Relaxed point defects in Hf4N3 (R3m)

Each is one defect in a periodic cell, named by the atoms that it adds and removes. Nearby atoms may have rearranged, and its site needn't be the most stable one. Unless it was free, the lattice is the bulk crystal's, which may come from another functional.

One interstitial S atom (Hf52N39S, net moment 1.6 μB), relaxed in r2SCAN with the lattice free:
92
Lattice="11.169 2.7636 0 -7.9779 8.2908 0 25.5292 -7.3696 10.6242" pbc="T T T"
S 3.176 9.219 1.289
Hf 7.93 -0.934 2.607
Hf 3.182 1.856 2.613
Hf 6.359 1.851 2.613
Hf 15.939 1.855 2.6
Hf 1.587 4.611 2.6
Hf 4.774 4.604 2.613
Hf 7.958 4.608 2.6
Hf 11.153 4.651 2.607
Hf 6.4 7.358 2.607
Hf 9.558 7.376 2.575
Hf 9.497 1.883 2.755
Hf 12.809 1.886 2.755
Hf 3.178 7.306 2.755
N 9.54 -1.851 3.904
N 12.767 -1.849 3.906
N 7.943 0.919 3.906
N 14.368 0.919 3.904
N 17.545 0.929 3.867
N 6.364 3.697 3.883
N 9.554 3.715 3.904
N 12.752 3.713 3.906
N 15.947 3.692 3.883
N 11.15 6.447 3.867
N 14.342 6.449 3.883
N 7.957 6.462 3.867
N 11.154 0.928 4.043
Hf 14.347 -2.758 5.244
Hf 15.946 0.005 5.233
Hf 19.128 0.002 5.233
Hf 17.534 2.769 5.244
Hf 9.557 5.54 5.233
Hf 12.749 5.536 5.244
Hf 15.941 5.534 5.244
Hf 9.555 0.004 5.286
Hf 12.753 0.005 5.286
Hf 22.323 -0.006 5.266
Hf 7.952 2.776 5.266
Hf 11.154 2.775 5.286
Hf 14.356 2.777 5.266
N 15.929 -1.838 6.662
N 19.139 -1.845 6.662
N 22.323 -1.843 6.666
N 25.508 -1.832 6.666
N 11.154 0.928 6.714
N 14.341 0.933 6.682
N 17.54 0.939 6.662
N 20.734 0.929 6.682
N 23.911 0.929 6.68
N 9.556 3.685 6.682
N 12.752 3.684 6.68
N 15.947 3.695 6.666
N 19.137 3.697 6.68
Hf 17.536 -0.915 7.906
Hf 19.135 -3.695 7.963
Hf 22.324 -3.68 7.979
Hf 25.516 -3.676 7.979
Hf 20.744 -0.906 7.957
Hf 23.916 -0.914 7.979
Hf 27.109 -0.933 7.957
Hf 12.744 1.848 8.014
Hf 15.925 1.859 7.957
Hf 19.145 1.861 7.963
Hf 22.325 1.854 8.014
Hf 25.497 1.854 7.963
Hf 20.731 4.608 8.014
N 22.329 -5.518 9.212
N 25.513 -5.495 9.182
N 20.75 -2.769 9.182
N 23.918 -2.757 9.203
N 27.104 -2.753 9.212
N 30.302 -2.753 9.225
N 15.952 0.001 9.184
N 19.121 0 9.184
N 22.322 0 9.212
N 25.493 -0.007 9.182
N 28.704 0.019 9.184
N 20.723 2.769 9.225
N 23.922 2.767 9.225
Hf 27.038 0.884 10.484
Hf 30.375 0.887 10.484
Hf 17.534 1.012 10.484
Hf 23.919 -4.6 10.605
Hf 27.11 -4.596 10.611
Hf 30.301 -4.599 10.617
Hf 33.475 -4.591 10.619
Hf 28.707 -1.855 10.619
Hf 22.322 -1.836 10.605
Hf 25.514 -1.835 10.605
Hf 31.899 -1.838 10.611
Hf 20.743 0.939 10.619
Hf 23.916 0.927 10.611
